Relaxed surfaces of Y3RuO6 (R-3)

Miller indices refer to the conventional cell with roughly a = 9.8 Å, c = 9.6 Å. A slab's termination, or an adsorbate's site, needn't be the most stable one. Unless it was free, the lattice is the bulk crystal's, which may come from another functional.

A (31-42) slab (60 O, 10 Ru and 30 Y atoms, net moment 9.4 μB), relaxed in r2SCAN with the first 40 atoms held:
100
Lattice="6.4569 0 0 -2.8262 19.198 0 0 0 26.5192" pbc="T T F"
Y -0.22 8.265 11.453
O 3.803 11.773 11.465
O 5.186 2.168 11.645
Y 3.302 6.412 11.572
O 2.554 0.574 11.85
O 0.96 10.161 11.872
Y -0.287 4.321 11.993
O -0.342 15.628 12.035
Ru 3.228 2.477 12.107
O 1.12 6.192 12.101
Ru 1.815 12.076 12.107
O 2.51 17.96 12.113
Y 0.287 0.633 12.221
O 3.972 8.524 12.179
O 2.67 13.991 12.342
O 3.903 4.38 12.364
O 1.271 2.785 12.569
Y 0.329 17.74 12.642
O -0.172 12.379 12.749
Y 3.851 15.887 12.761
Y 0.688 14.303 13.553
O -1.746 17.811 13.565
O -0.363 8.206 13.745
Y 4.21 12.45 13.672
O 3.462 6.612 13.95
O 1.868 16.199 13.972
O 3.392 2.468 14.135
Y 0.62 10.359 14.093
O -0.213 4.8 14.213
Ru 4.136 8.515 14.207
O 2.028 12.23 14.201
Ru 2.723 18.114 14.207
Y 1.195 6.671 14.321
O -1.577 14.562 14.279
O -0.053 0.831 14.442
O 4.81 10.417 14.464
Y 4.063 4.58 14.742
O 2.179 8.823 14.669
O 0.736 18.417 14.849
Y 1.128 2.727 14.861
O 4.126 6.89 7.221
O 0.837 5.683 7.893
O 4.295 3.466 8.019
Y 2.302 7.253 7.951
O 1.111 1.814 8.215
Y 5.081 5.423 8.432
Y 2.119 3.679 8.499
O 4.351 0.128 8.786
Y 5.546 1.945 9.129
Y 2.321 0.426 9.505
O 2.922 5.65 9.461
O 1.324 15.243 9.566
O -1.232 13.691 9.722
O 0.202 4.051 9.843
Y 2.366 17.625 9.887
Ru 0.945 5.998 9.996
O -1.326 9.753 10.034
O 1.676 11.943 10.013
O 0.244 0.033 10.122
O 1.827 7.997 10.065
Y 3.003 13.807 10.137
Ru -0.464 15.511 10.114
O 2.943 2.54 10.253
O 0.124 17.465 10.346
Y -0.509 11.699 10.541
O 3.977 15.918 10.463
O 5.399 6.33 10.618
Y 3.015 9.865 10.681
O 1.978 4.713 15.668
Y -1.438 18.465 15.737
Y 4.469 1.118 15.755
O 0.535 14.277 15.839
O 4.329 12.723 15.992
O 5.657 3.11 16.085
O 4.396 8.522 16.231
Ru -1.487 14.713 16.204
Y 1.526 16.457 16.155
Ru -0.015 5.048 16.297
O 2.888 18.212 16.292
O 2.096 1.228 16.408
O 0.565 10.996 16.37
Y 2.124 12.807 16.38
O 0.79 7.011 16.523
O -0.747 16.459 16.575
O 3.135 14.931 16.711
Y 4.835 10.684 16.757
O 4.464 5.322 16.882
Y 2.296 8.498 16.963
O 2.811 10.928 17.654
O 4.305 1.461 17.887
Y 2.354 5.225 17.918
Y 5.312 7.163 17.854
Ru 2.506 2.111 18.189
Ru 0.969 10.478 18.231
Y 5.403 3.352 18.318
O 0.143 5.315 18.406
O 3.174 7.208 18.421
O -0.595 9.49 18.475
O 0.787 2.343 18.76
O 3.305 3.636 19.122
